Relaxed structures from a DFT study of these cases:
- a 2-atom In cluster on monolayer h-BN
- a single In adatom on monolayer h-BN
- a 3-atom In cluster on monolayer h-BN
- a 4-atom In cluster on monolayer h-BN
- a 5-atom In cluster on monolayer h-BN
- a 6-atom In cluster on monolayer h-BN

They can include metastable forms and reference structures, such as a clean host or a free molecule. Learned potentials proposed many of the starting structures, and made any amorphous part.

A slab (B25In4N25), relaxed in r2SCAN+rVV10:
54
Lattice="12.4975 0 0 6.2488 10.8232 0 0 0 18.5" pbc="T T F"
B 2.499 0.005 1.973
B 5.001 0.001 1.987
B 7.499 0 2.018
B 9.998 0 2.021
B 12.498 0.005 1.996
N 1.249 0.723 1.962
N 3.75 0.722 1.975
N 6.249 0.722 2.005
N 8.749 0.721 2.023
N 11.248 0.722 2.008
B 3.749 2.167 1.988
B 6.249 2.165 2.005
B 8.748 2.164 2.015
B 11.248 2.166 2.005
B 13.747 2.167 1.982
N 2.499 2.886 1.988
N 4.999 2.886 1.996
N 7.498 2.886 2.007
N 9.998 2.886 2.006
N 12.498 2.887 1.995
B 2.499 4.329 2
B 4.997 4.328 1.995
B 7.499 4.328 1.992
B 9.999 4.328 1.998
B 12.498 4.329 2.002
N 8.749 5.049 1.979
N 3.749 5.051 1.998
N 6.248 5.05 1.986
N 11.248 5.051 2.002
N 13.747 5.051 2.004
B 3.748 6.493 2
B 6.244 6.492 1.991
B 8.749 6.489 2.004
B 11.252 6.491 2.008
B 13.749 6.493 2.009
N 4.998 7.215 1.984
N 7.498 7.214 2.01
N 9.998 7.215 2.02
N 12.498 7.215 2.005
N 14.997 7.215 2.009
B 7.5 8.659 2.005
B 10.002 8.661 1.996
B 12.498 8.659 2.005
B 14.996 8.658 2.017
B 17.493 8.657 2.008
N 6.25 9.38 2.017
N 8.749 9.382 1.991
N 11.248 9.381 1.979
N 13.747 9.38 2.015
N 16.247 9.379 2.017
In 7.101 6.525 5.361
In 9.978 7.174 5.372
In 6.395 9.386 5.394
In 9.273 10.036 5.417

A slab (B25In4N25, net moment 2 μB), relaxed in r2SCAN+rVV10:
54
Lattice="12.4975 0 0 6.2488 10.8232 0 0 0 18.5" pbc="T T F"
N 1.251 0.722 1.989
N 3.749 0.721 2.002
N 6.248 0.722 1.99
N 8.748 0.721 2.003
N 11.248 0.72 2.002
B 1.252 2.164 2.013
B 3.749 2.164 2.014
B 6.247 2.164 2.013
B 8.746 2.165 2.02
B 11.25 2.165 2.02
N 2.5 2.886 2.017
N 4.999 2.886 2.018
N 7.499 2.886 2.025
N 9.998 2.887 2.034
N 12.497 2.886 2.024
B 2.5 4.329 2.019
B 4.999 4.33 2.019
B 7.498 4.332 2.008
B 9.998 4.336 2.005
B 12.498 4.332 2.007
N 3.749 5.051 2.019
N 6.249 5.051 2.01
N 8.748 5.052 1.981
N 11.249 5.052 1.981
N 13.747 5.051 2.01
B 3.749 6.494 2.01
B 6.249 6.495 2
B 8.749 6.495 1.985
B 11.248 6.496 1.986
B 13.747 6.495 2.001
N 4.999 7.215 2
N 7.499 7.215 1.987
N 9.998 7.215 1.983
N 12.498 7.216 1.988
N 14.997 7.216 2.001
B 5.001 8.657 1.991
B 7.5 8.658 1.983
B 9.998 8.658 1.989
B 12.496 8.658 1.984
B 14.995 8.657 1.992
N 6.249 9.379 1.97
N 8.748 9.38 1.986
N 11.248 9.38 1.987
N 13.747 9.379 1.972
N 16.247 9.38 1.998
B 6.254 10.82 1.991
B 8.749 10.822 1.994
B 11.247 10.822 1.995
B 13.742 10.82 1.992
B 16.247 10.821 1.995
In 8.343 0.33 5.313
In 11.652 0.319 5.308
In 9.998 3.575 5.271
In 10.004 1.434 7.391

A slab (B25In4N25), relaxed in r2SCAN+rVV10:
54
Lattice="12.4975 0 0 6.2488 10.8232 0 0 0 18.5" pbc="T T F"
B 0 0.001 1.988
B 2.499 0.003 2.002
B 4.999 0.002 2.011
B 7.499 0.001 2.005
B 9.998 0 1.996
N 1.25 0.722 1.993
N 3.749 0.721 2.017
N 6.249 0.722 2.008
N 8.748 0.722 1.996
N 11.248 0.722 1.99
B 1.25 2.165 2.006
B 3.749 2.165 2.022
B 6.248 2.165 2.006
B 8.748 2.164 1.991
B 11.248 2.164 1.993
N 2.499 2.886 2.018
N 4.999 2.886 2.019
N 7.498 2.886 1.983
N 9.998 2.886 1.982
N 12.498 2.886 1.997
B 2.5 4.329 2.017
B 4.997 4.328 2.017
B 7.496 4.326 1.996
B 10 4.327 1.986
B 12.5 4.327 1.997
N 11.249 5.05 1.982
N 3.749 5.051 2.019
N 6.248 5.05 2.008
N 8.748 5.051 1.993
N 13.748 5.051 2.006
B 3.749 6.494 2.011
B 6.247 6.493 1.997
B 8.743 6.493 2.001
B 11.255 6.49 1.998
B 13.749 6.493 2.004
N 4.999 7.215 2.001
N 7.497 7.216 1.981
N 9.999 7.215 2.026
N 12.498 7.215 1.992
N 14.997 7.215 2.007
B 4.998 8.658 1.989
B 7.496 8.659 1.978
B 9.999 8.665 2.003
B 12.5 8.66 2.002
B 14.998 8.659 2.005
N 6.249 9.38 1.969
N 8.749 9.38 1.989
N 11.248 9.381 2
N 13.748 9.38 2.004
N 16.247 9.38 1.996
In 10.268 7.254 5.1
In 8.637 4.551 5.43
In 7.839 9.238 5.478
In 8.631 6.941 7.355

A slab (B25In4N25), relaxed in PBEsol:
54
Lattice="12.5185 0 0 6.2592 10.8413 0 0 0 18.5311" pbc="T T F"
N 6.261 0.723 1.932
B 3.755 2.171 1.934
B 6.259 2.168 1.925
N 2.503 2.892 1.947
N 5.007 2.891 1.915
N 7.512 2.89 1.934
B 5.005 4.335 1.933
N 3.755 5.059 1.945
B 2.504 0.011 2.04
B 5.01 0.003 1.961
B 7.512 0 1.958
B 10.015 0 2.003
N 1.251 0.726 1.993
N 3.757 0.724 1.954
N 8.764 0.722 1.969
N 11.268 0.723 2.01
B 8.764 2.168 1.96
B 11.268 2.169 1.988
B 13.77 2.171 1.97
N 10.016 2.89 1.974
N 12.518 2.892 1.977
B 7.511 4.333 1.962
B 10.016 4.334 2
B 12.519 4.337 1.993
B 15.021 4.337 1.956
N 6.259 5.058 1.953
N 8.763 5.056 2
N 11.266 5.06 2.02
N 13.769 5.06 1.979
B 6.25 6.499 2.038
B 13.77 6.504 1.991
B 16.271 6.504 1.966
N 5.004 7.227 1.99
N 12.518 7.228 2.019
N 15.021 7.227 1.975
B 12.521 8.674 1.999
B 15.021 8.672 1.986
N 11.269 9.398 1.998
N 13.771 9.396 1.972
N 16.275 9.395 2.008
B 12.519 0.007 2.054
B 8.763 6.494 2.116
B 11.273 6.501 2.067
N 7.506 7.221 2.147
N 10.014 7.228 2.144
B 10.024 8.679 2.115
B 17.52 8.669 2.051
N 6.259 9.396 2.13
N 8.766 9.403 2.147
B 7.512 8.672 2.167
In 7.2 6.495 5.11
In 9.244 10.014 5.113
In 10.091 7.169 5.178
In 6.356 9.34 5.231

A slab (B25In4N25), relaxed in rev-vdW-DF2:
54
Lattice="12.5465 0 0 6.2732 10.8656 0 0 0 18.5725" pbc="T T F"
B 2.509 0.008 2.011
B 5.021 0.002 1.975
B 7.529 0 1.994
B 10.037 0 2.018
B 12.546 0.006 2.034
N 1.254 0.726 1.984
N 3.765 0.726 1.964
N 6.274 0.724 1.973
N 8.783 0.724 2.004
N 11.293 0.724 2.015
B 3.764 2.175 1.965
B 6.273 2.173 1.971
B 8.783 2.173 1.996
B 11.293 2.174 2.006
B 13.801 2.176 1.984
N 2.509 2.898 1.975
N 5.019 2.898 1.96
N 7.528 2.897 1.976
N 10.038 2.897 1.999
N 12.547 2.898 1.997
B 2.509 4.347 1.987
B 5.016 4.345 1.967
B 7.528 4.343 1.98
B 10.038 4.344 2.006
B 12.547 4.346 2.007
N 3.763 5.071 1.976
N 6.273 5.069 1.969
N 8.783 5.069 1.996
N 11.291 5.071 2.017
N 13.801 5.071 2.001
B 6.266 6.516 2.015
B 11.297 6.516 2.044
B 13.802 6.519 2.006
B 16.308 6.518 1.985
N 5.017 7.243 1.987
N 12.546 7.244 2.015
N 15.055 7.243 1.996
B 12.549 8.693 2.003
B 15.055 8.691 2.005
B 17.559 8.69 2.035
N 11.294 9.418 1.992
N 13.802 9.416 1.997
N 16.311 9.416 2.015
B 8.782 6.512 2.067
N 7.525 7.24 2.09
N 10.037 7.244 2.096
B 7.529 8.692 2.099
B 10.044 8.697 2.064
N 6.274 9.417 2.09
N 8.784 9.421 2.086
In 9.294 10.116 5.23
In 7.157 6.461 5.26
In 10.108 7.19 5.28
In 6.344 9.392 5.307

A slab (B25In4N25, net moment 2 μB), relaxed in PBEsol:
54
Lattice="12.5185 0 0 6.2592 10.8413 0 0 0 18.5311" pbc="T T F"
B 2.505 -0.001 1.988
N 1.252 0.723 2.001
N 3.756 0.723 1.988
N 6.258 0.722 2
N 8.763 0.723 2.05
B 1.255 2.167 2.016
B 3.755 2.167 1.997
B 6.256 2.167 2.015
N 2.504 2.891 2.002
N 5.007 2.891 2.002
N 7.51 2.891 2.038
N 12.52 2.892 2.038
B 2.504 4.337 1.998
B 5.007 4.336 1.998
B 7.51 4.339 2.01
B 10.014 4.346 2.038
B 12.519 4.34 2.01
N 3.756 5.059 1.995
N 6.259 5.059 1.994
N 8.761 5.062 1.992
N 11.268 5.061 1.992
N 13.771 5.059 1.994
B 3.756 6.504 1.991
B 6.26 6.505 1.985
B 8.763 6.507 1.979
B 11.266 6.507 1.979
B 13.77 6.505 1.985
N 5.008 7.227 1.987
N 7.511 7.228 1.974
N 10.015 7.229 1.974
N 12.518 7.227 1.974
N 15.022 7.227 1.987
B 5.009 8.671 1.998
B 7.513 8.672 1.978
B 10.015 8.674 1.977
B 12.518 8.671 1.978
B 15.02 8.67 1.998
N 6.26 9.394 1.984
N 8.763 9.396 1.977
N 11.268 9.396 1.977
N 13.77 9.394 1.985
N 16.274 9.395 2.019
B 6.264 10.837 2.025
B 11.265 10.84 1.988
B 13.766 10.837 2.025
B 16.274 10.837 2.041
N 11.267 0.723 2.05
B 8.759 2.17 2.06
B 11.27 2.17 2.061
N 10.015 2.893 2.075
In 8.333 0.398 5.242
In 11.694 0.394 5.241
In 10.017 3.544 5.183
In 10.015 1.484 7.316

A slab (B25In4N25, net moment 2 μB), relaxed in rev-vdW-DF2:
54
Lattice="12.5465 0 0 6.2732 10.8656 0 0 0 18.5725" pbc="T T F"
B 5.017 -0.001 1.999
N 1.256 0.725 1.995
N 3.764 0.724 2.004
N 6.272 0.725 1.994
N 8.782 0.724 2.022
N 11.293 0.724 2.022
B 1.256 2.173 2.014
B 3.764 2.172 2.016
B 6.272 2.173 2.014
B 8.781 2.174 2.024
B 11.294 2.174 2.025
N 2.509 2.897 2.019
N 5.019 2.897 2.019
N 7.528 2.897 2.024
N 10.037 2.898 2.031
N 12.546 2.897 2.024
B 2.509 4.346 2.023
B 5.019 4.346 2.023
B 7.527 4.348 2.011
B 12.547 4.348 2.011
B 10.037 4.352 2.007
N 3.764 5.071 2.025
N 6.273 5.071 2.015
N 8.782 5.071 1.99
N 11.293 5.072 1.99
N 13.801 5.071 2.015
B 3.764 6.519 2.019
B 6.274 6.52 2.009
B 8.783 6.521 1.994
B 11.292 6.521 1.994
B 13.8 6.52 2.009
N 5.018 7.244 2.011
N 7.528 7.244 1.997
N 10.037 7.243 1.992
N 12.547 7.244 1.997
N 15.056 7.244 2.011
B 5.02 8.691 2.006
B 7.529 8.692 1.994
B 10.037 8.692 1.997
B 12.545 8.692 1.994
B 15.054 8.691 2.006
N 6.274 9.416 1.986
N 8.783 9.417 1.994
N 11.291 9.417 1.994
N 13.801 9.416 1.986
N 16.311 9.417 2.017
B 6.278 10.863 2.004
B 8.784 10.864 1.999
B 13.796 10.863 2.004
B 16.31 10.864 2.018
In 10.039 3.555 5.345
In 8.241 0.369 5.364
In 11.83 0.365 5.364
In 10.036 1.445 7.472

A slab (B25In5N25, net moment 1 μB), relaxed in r2SCAN+rVV10:
55
Lattice="12.4975 0 0 6.2488 10.8232 0 0 0 18.5" pbc="T T F"
B 5 0 1.949
N 6.249 0.721 1.914
B 3.75 2.167 1.95
B 6.248 2.165 1.919
N 4.999 2.886 1.908
N 7.499 2.886 1.938
B -0.001 0 2.027
B 2.498 0 1.995
B 7.5 0 1.956
B 9.998 0 2.006
N 1.25 0.722 2.013
N 3.749 0.722 1.958
N 8.749 0.721 1.966
N 11.248 0.722 2.024
B 1.25 2.166 2.013
B 8.748 2.163 1.975
B 11.248 2.164 2.028
N 2.499 2.886 1.984
N 9.997 2.886 2.018
N 12.497 2.886 2.033
B 2.499 4.329 2.002
B 4.998 4.327 1.96
B 7.5 4.327 1.98
B 9.999 4.329 2.03
B 12.498 4.329 2.038
N 3.75 5.05 1.988
N 6.249 5.051 1.986
N 8.748 5.051 2.022
N 11.247 5.051 2.044
N 13.747 5.051 2.029
B 3.749 6.493 2.012
B 6.248 6.496 2.007
B 8.748 6.495 2.028
B 11.248 6.494 2.038
B 13.748 6.494 2.03
N 4.999 7.215 2.014
N 7.498 7.216 2.017
N 9.998 7.216 2.034
N 12.498 7.216 2.03
N 14.998 7.215 2.024
B 4.999 8.659 2.025
B 7.498 8.659 2.024
B 9.998 8.659 2.013
B 12.498 8.658 2.001
B 14.998 8.658 2.014
N 6.248 9.38 2.029
N 8.748 9.38 2.012
N 11.248 9.38 1.984
N 13.747 9.38 1.992
N 16.247 9.38 2.018
In 3.456 0.694 5.438
In 6.368 5.534 5.412
In 6.328 0.249 5.577
In 7.597 2.722 5.759
In 4.713 3.186 5.823

A slab (B25In5N25, net moment 1 μB), relaxed in r2SCAN+rVV10:
55
Lattice="12.4975 0 0 6.2488 10.8232 0 0 0 18.5" pbc="T T F"
N 11.248 0.722 1.927
B 11.247 2.165 1.926
N 9.998 2.886 1.91
N 12.498 2.886 1.939
B 0.002 0.001 1.967
B 2.499 0 2.014
B 4.998 0 2.029
B 7.497 0 1.997
B 10 0 1.957
N 1.251 0.722 1.978
N 3.749 0.722 2.029
N 6.248 0.721 2.016
N 8.748 0.722 1.965
B 1.25 2.164 1.98
B 3.749 2.164 2.031
B 6.249 2.165 2.014
B 8.748 2.167 1.952
N 2.499 2.886 2.019
N 4.999 2.886 2.033
N 7.498 2.886 1.983
B 2.5 4.329 2.027
B 4.999 4.329 2.035
B 7.498 4.329 2
B 9.996 4.327 1.957
B 12.499 4.327 1.975
N 3.749 5.051 2.039
N 6.249 5.051 2.026
N 8.748 5.05 1.985
N 11.248 5.05 1.977
N 13.747 5.051 2.016
B 3.75 6.494 2.033
B 6.249 6.494 2.027
B 8.748 6.493 2.008
B 11.248 6.496 1.998
B 13.748 6.494 2.019
N 4.999 7.216 2.027
N 7.499 7.215 2.022
N 9.998 7.215 2.008
N 12.498 7.216 2.008
N 14.997 7.216 2.027
B 5 8.659 2.005
B 7.499 8.659 2.017
B 9.997 8.659 2.024
B 12.497 8.659 2.02
B 14.997 8.659 2.01
N 6.249 9.381 1.999
N 8.748 9.38 2.022
N 11.248 9.38 2.028
N 13.747 9.38 2.011
N 16.247 9.38 1.987
In 8.469 0.615 5.426
In 11.303 5.519 5.402
In 11.342 0.22 5.575
In 12.552 2.718 5.745
In 9.667 3.14 5.781

A slab (B25In5N25, net moment 1 μB), relaxed in r2SCAN+rVV10:
55
Lattice="12.4975 0 0 6.2488 10.8232 0 0 0 18.5" pbc="T T F"
B 0.001 0.002 1.988
B 5 -0.001 2.01
B 7.497 0 1.997
B 9.996 0.003 1.984
N 1.25 0.722 1.979
N 3.749 0.721 2.002
N 6.248 0.722 2.006
N 8.748 0.721 1.965
N 11.248 0.722 1.975
B 3.749 2.164 2.011
B 6.249 2.165 2.006
B 8.747 2.165 1.974
B 11.248 2.168 1.973
B 13.747 2.168 1.991
N 2.499 2.886 2.008
N 4.999 2.886 2.014
N 7.499 2.886 1.992
N 9.998 2.886 1.967
N 12.497 2.888 1.984
B 2.499 4.33 2.017
B 4.999 4.329 2.012
B 7.498 4.329 1.998
B 9.998 4.33 1.992
B 12.497 4.332 2.006
N 3.749 5.05 2.015
N 6.249 5.051 2.001
N 8.748 5.051 1.995
N 11.247 5.051 2.007
N 13.747 5.051 2.019
B 3.749 6.492 2.008
B 6.248 6.492 1.991
B 8.749 6.493 1.998
B 11.248 6.494 2.018
B 13.746 6.494 2.025
N 4.999 7.215 1.982
N 7.498 7.216 1.984
N 9.998 7.215 2.008
N 12.498 7.216 2.026
N 14.998 7.215 2.018
B 4.999 8.654 2.008
B 7.504 8.657 1.987
B 10 8.657 2.002
B 12.497 8.658 2.021
B 14.993 8.656 2.017
N 6.25 9.38 2.011
N 8.75 9.38 1.978
N 11.248 9.38 2.012
N 13.748 9.38 2.013
N 16.247 9.381 2.02
B 8.751 10.822 1.989
In 6.591 8.639 5.349
In 1.237 0.631 5.429
In 10.229 1.315 5.401
In 16.186 9.197 5.351
In 11.815 0.225 7.472

A slab (B25In5N25, net moment 1 μB), relaxed in r2SCAN+rVV10:
55
Lattice="12.4975 0 0 6.2488 10.8232 0 0 0 18.5" pbc="T T F"
B 0 0 2.024
B 2.5 0.001 2.021
B 4.999 0.002 1.995
B 7.498 0.002 1.989
B 9.998 0 2.004
N 1.25 0.722 2.022
N 3.749 0.722 2.012
N 6.249 0.722 1.994
N 8.748 0.722 1.991
N 11.248 0.721 2.008
B 1.25 2.164 2.011
B 3.75 2.164 2.015
B 6.248 2.165 2.002
B 8.747 2.164 1.983
B 11.247 2.163 1.989
N 2.499 2.886 2.01
N 4.999 2.886 2.01
N 7.498 2.886 1.99
N 9.998 2.885 1.965
N 12.497 2.886 1.991
B 2.503 4.328 1.999
B 4.999 4.329 2.011
B 7.497 4.328 1.989
B 9.994 4.327 1.968
B 12.497 4.326 1.984
N 11.247 5.05 1.977
N 3.749 5.051 2.003
N 6.249 5.051 2.006
N 8.747 5.051 1.965
N 13.747 5.051 1.981
B 3.751 6.494 2.003
B 6.248 6.493 2.017
B 8.744 6.492 2.003
B 11.249 6.492 2.001
B 13.752 6.494 1.985
N 4.999 7.215 2.016
N 7.499 7.215 2.019
N 9.999 7.215 2.024
N 12.499 7.216 2.006
N 14.998 7.216 1.981
B 4.999 8.658 2.021
B 7.498 8.659 2.029
B 9.998 8.663 2.009
B 12.497 8.664 1.985
B 14.999 8.66 1.989
N 6.249 9.38 2.031
N 8.749 9.38 2.02
N 11.247 9.381 1.972
N 13.747 9.381 1.976
N 16.247 9.38 2.006
In 13.042 7.911 5.332
In 10.377 4.46 5.394
In 13.877 5.08 5.422
In 10.128 7.407 5.38
In 11.971 5.514 7.476

A slab (B25In5N25, net moment 1 μB), relaxed in PBEsol:
55
Lattice="12.5185 0 0 6.2592 10.8413 0 0 0 18.5311" pbc="T T F"
B -0.001 0 2.009
B 2.502 0 2.008
B 5.009 0 1.998
B 7.513 0 1.994
B 10.015 -0.001 2
N 1.251 0.723 2.011
N 3.755 0.723 2.001
N 6.26 0.722 1.979
N 8.764 0.722 1.989
N 11.267 0.723 2.008
B 3.756 2.171 1.992
B 6.259 2.168 1.981
B 8.763 2.167 1.999
B 11.267 2.168 2.014
B 13.77 2.17 2.009
N 2.503 2.891 1.998
N 5.008 2.89 1.967
N 7.511 2.89 1.988
N 10.014 2.891 2.014
N 12.518 2.892 2.014
B 2.503 4.337 1.997
B 5.006 4.333 1.99
B 7.512 4.333 2.006
B 10.016 4.336 2.02
B 12.519 4.337 2.014
N 3.756 5.058 1.985
N 6.26 5.059 2.006
N 8.762 5.06 2.024
N 11.266 5.06 2.019
N 13.77 5.06 2.005
B 3.755 6.503 1.995
B 6.259 6.506 2.006
B 8.763 6.506 2.015
B 11.267 6.505 2.017
B 13.77 6.505 2.006
N 5.007 7.227 1.998
N 7.511 7.229 2.004
N 10.014 7.228 2.016
N 12.518 7.228 2.012
N 15.023 7.227 1.999
B 5.007 8.673 2.002
B 7.511 8.675 2.006
B 10.015 8.674 2.011
B 12.519 8.674 2.013
B 15.023 8.672 2.002
N 6.259 9.396 2.005
N 8.763 9.397 2.009
N 11.267 9.397 2.008
N 13.771 9.396 2.006
N 16.275 9.395 2
In 6.369 5.695 5.376
In 3.585 0.93 5.519
In 6.408 0.364 5.664
In 7.583 2.858 6.013
In 4.748 3.417 6.039

A slab (B25In5N25, net moment 1 μB), relaxed in rev-vdW-DF2:
55
Lattice="12.5465 0 0 6.2732 10.8656 0 0 0 18.5725" pbc="T T F"
N 6.273 0.724 1.942
B 6.272 2.174 1.948
N 5.019 2.898 1.937
B -0.001 0 2.017
B 2.508 -0.001 1.978
B 5.019 0.001 1.956
B 7.529 0.002 1.977
B 10.037 0 2.014
N 1.254 0.724 2.002
N 3.763 0.725 1.953
N 8.783 0.724 1.98
N 11.292 0.724 2.025
B 1.255 2.173 2.02
B 3.764 2.176 1.963
B 8.783 2.172 1.99
B 11.292 2.173 2.035
N 2.51 2.897 2
N 7.528 2.897 1.966
N 10.037 2.897 2.027
N 12.547 2.897 2.044
B 2.509 4.346 2.026
B 5.017 4.344 1.982
B 7.529 4.344 1.99
B 10.038 4.346 2.038
N 3.764 5.07 2.017
N 6.273 5.07 1.995
N 8.782 5.07 2.026
B 3.764 6.519 2.03
B 6.273 6.521 2.005
B 8.783 6.52 2.018
B 11.292 6.519 2.045
N 5.018 7.244 2.017
N 7.528 7.244 2.001
N 10.037 7.244 2.027
N 12.546 7.244 2.046
N 15.056 7.244 2.045
B 5.018 8.693 2.023
B 7.527 8.693 2.003
B 10.037 8.693 2.002
B 12.546 8.692 2.014
B 15.057 8.692 2.032
N 6.273 9.417 2.014
N 8.782 9.417 1.989
N 11.292 9.417 1.985
N 13.801 9.418 2.013
N 16.31 9.417 2.026
B 12.547 4.346 2.054
N 11.292 5.07 2.055
N 13.801 5.071 2.051
B 13.801 6.519 2.052
In 3.462 0.536 5.441
In 6.293 5.552 5.485
In 12.576 10.641 5.472
In 7.319 2.45 5.829
In 4.541 3.147 6.001

A slab (B25In5N25, net moment 1 μB), relaxed in PBEsol:
55
Lattice="12.5185 0 0 6.2592 10.8413 0 0 0 18.5311" pbc="T T F"
B 0 0.001 2.015
B 2.506 -0.001 2.003
B 5.007 0 2.007
B 7.51 0 2.003
B 10.012 0.003 2.009
N 1.251 0.723 2
N 3.755 0.723 2.004
N 6.259 0.723 2.002
N 8.762 0.723 1.981
N 11.266 0.724 1.998
B 3.756 2.168 2.007
B 6.259 2.168 1.999
B 8.761 2.17 1.984
B 11.267 2.172 1.989
B 13.771 2.171 2
N 2.503 2.891 2.005
N 5.007 2.891 2.004
N 7.511 2.891 1.989
N 10.014 2.892 1.978
N 12.519 2.892 1.991
B 2.504 4.337 2.009
B 5.007 4.336 2.002
B 7.511 4.336 1.992
B 10.015 4.338 1.988
B 12.519 4.338 2.001
N 3.755 5.059 2.006
N 6.259 5.059 1.995
N 8.763 5.059 1.989
N 11.267 5.06 1.998
N 13.77 5.059 2.009
B 3.755 6.503 2.009
B 6.259 6.503 1.996
B 8.765 6.504 1.995
B 11.267 6.505 2.006
B 13.77 6.504 2.016
N 5.007 7.226 1.994
N 7.511 7.227 1.994
N 10.015 7.228 2
N 12.519 7.228 2.015
N 15.022 7.228 2.019
B 5.008 8.668 2.033
B 7.516 8.671 2.007
B 10.017 8.672 2
B 12.518 8.673 2.015
B 15.018 8.671 2.03
N 6.261 9.395 2.033
N 8.764 9.396 1.99
N 11.267 9.396 2.006
N 13.77 9.396 2.016
N 16.274 9.397 2.043
In 10.25 1.27 5.412
In 6.593 8.628 5.354
In 16.212 9.184 5.374
In 1.234 0.577 5.469
In 11.82 0.193 7.49

A slab (B25In5N25, net moment 1 μB), relaxed in rev-vdW-DF2:
55
Lattice="12.5465 0 0 6.2732 10.8656 0 0 0 18.5725" pbc="T T F"
B 0 0.001 1.998
B 2.512 -0.001 1.999
B 5.019 0 2.018
B 7.526 0.001 2.006
B 10.035 0.003 1.994
N 1.254 0.724 1.991
N 3.764 0.724 2.011
N 6.273 0.724 2.015
N 8.782 0.725 1.979
N 11.291 0.725 1.985
B 1.255 2.176 1.998
B 3.764 2.173 2.018
B 6.273 2.173 2.014
B 8.781 2.175 1.985
B 11.292 2.177 1.982
N 2.509 2.897 2.013
N 5.018 2.897 2.021
N 7.528 2.898 2.001
N 10.037 2.898 1.979
N 12.547 2.898 1.991
B 2.509 4.347 2.022
B 5.018 4.346 2.018
B 7.528 4.346 2.006
B 10.037 4.348 2
B 12.547 4.347 2.011
N 3.764 5.071 2.02
N 6.273 5.07 2.008
N 8.783 5.071 2.004
N 11.292 5.071 2.013
N 13.801 5.071 2.023
B 3.764 6.518 2.014
B 6.273 6.517 2
B 8.784 6.519 2.006
B 11.292 6.519 2.023
B 13.8 6.519 2.028
N 5.019 7.243 1.993
N 7.528 7.243 1.996
N 10.037 7.244 2.014
N 12.547 7.244 2.03
N 15.056 7.244 2.022
B 5.019 8.688 2.016
B 7.533 8.691 1.997
B 10.039 8.692 2.009
B 12.546 8.692 2.026
B 15.052 8.69 2.024
N 6.274 9.416 2.017
N 8.784 9.417 1.99
N 11.292 9.417 2.019
N 13.801 9.417 2.019
N 16.311 9.418 2.028
In 10.215 1.319 5.446
In 6.615 8.654 5.39
In 16.199 9.196 5.415
In 1.193 0.656 5.474
In 11.819 0.265 7.575

A slab (B25In6N25), relaxed in r2SCAN+rVV10:
56
Lattice="12.4975 0 0 6.2488 10.8232 0 0 0 18.5" pbc="T T F"
N 3.749 0.721 1.944
N 6.249 0.722 1.924
B 6.248 2.165 1.934
N 4.999 2.886 1.926
N 7.499 2.886 1.946
B -0.001 -0.001 2.021
B 5.001 0.003 1.953
B 7.499 0 1.966
B 9.998 0 2.01
N 1.25 0.721 2
N 8.749 0.721 1.968
N 11.248 0.722 2.022
B 1.25 2.165 2.003
B 3.749 2.166 1.951
B 8.75 2.163 1.971
B 11.249 2.164 2.02
N 2.499 2.886 1.977
N 9.998 2.886 2.003
N 12.498 2.886 2.025
B 2.499 4.329 2.008
B 4.995 4.327 1.976
B 7.501 4.329 1.977
B 9.999 4.33 2.01
B 12.498 4.329 2.034
N 6.248 5.05 1.998
N 3.749 5.051 2.001
N 8.749 5.051 1.991
N 11.249 5.051 2.034
N 13.747 5.051 2.034
B 3.748 6.493 2.029
B 6.248 6.496 2.016
B 8.748 6.494 2.015
B 11.248 6.494 2.034
B 13.748 6.494 2.04
N 4.999 7.215 2.031
N 7.498 7.215 2.02
N 9.998 7.216 2.024
N 12.498 7.216 2.036
N 14.997 7.216 2.038
B 4.998 8.659 2.035
B 7.498 8.659 2.015
B 9.995 8.658 2.002
B 12.501 8.658 2.009
B 14.998 8.659 2.025
N 6.249 9.38 2.028
N 8.747 9.379 1.984
N 11.248 9.381 1.998
N 13.748 9.381 1.996
N 16.247 9.38 2.027
B 8.747 10.822 1.976
In 6.193 5.221 5.414
In 11.333 9.366 5.428
In 3.002 0.565 5.458
In 8.275 3.198 5.465
In 6.698 0.904 5.762
In 4.575 2.862 5.753

A slab (B25In6N25), relaxed in r2SCAN+rVV10:
56
Lattice="12.4975 0 0 6.2488 10.8232 0 0 0 18.5" pbc="T T F"
B 7.499 -0.001 1.942
B 9.997 -0.001 1.942
N 8.748 0.722 1.91
B 8.748 2.164 1.934
B 2.499 0 2.029
B 4.999 0 2
N 1.249 0.721 2.021
N 3.75 0.721 2.023
N 6.249 0.721 1.956
N 11.248 0.721 1.954
B 1.25 2.164 2.024
B 3.749 2.164 2.026
B 6.248 2.165 1.973
B 11.249 2.164 1.969
N 2.499 2.886 2.036
N 5 2.886 2.011
N 7.499 2.887 1.956
N 9.998 2.885 1.953
N 12.497 2.886 2.006
B 2.5 4.329 2.039
B 4.999 4.329 2.022
B 7.498 4.332 1.982
B 9.997 4.33 1.979
B 12.497 4.329 2.018
N 3.75 5.051 2.038
N 6.249 5.051 2.01
N 8.748 5.051 1.975
N 11.247 5.051 2.005
N 13.747 5.051 2.036
B 3.75 6.494 2.028
B 6.249 6.495 2.021
B 8.749 6.494 2.01
B 11.247 6.495 2.019
B 13.748 6.494 2.027
N 5 7.216 2.022
N 7.499 7.216 2.022
N 9.998 7.216 2.021
N 12.498 7.215 2.021
N 14.997 7.216 2.019
B 4.998 8.659 2.001
B 7.499 8.658 2.025
B 9.997 8.659 2.025
B 12.497 8.658 2.002
B 14.997 8.658 1.986
N 6.249 9.379 2.009
N 8.748 9.381 2.03
N 11.248 9.38 2.011
N 13.747 9.38 1.969
N 16.246 9.38 1.968
B 6.25 10.822 1.997
In 7.594 0.252 5.513
In 10.481 0.451 5.53
In 7.386 3.204 5.576
In 10.253 3.401 5.566
In 7.505 1.471 8.185
In 10.37 1.684 8.194
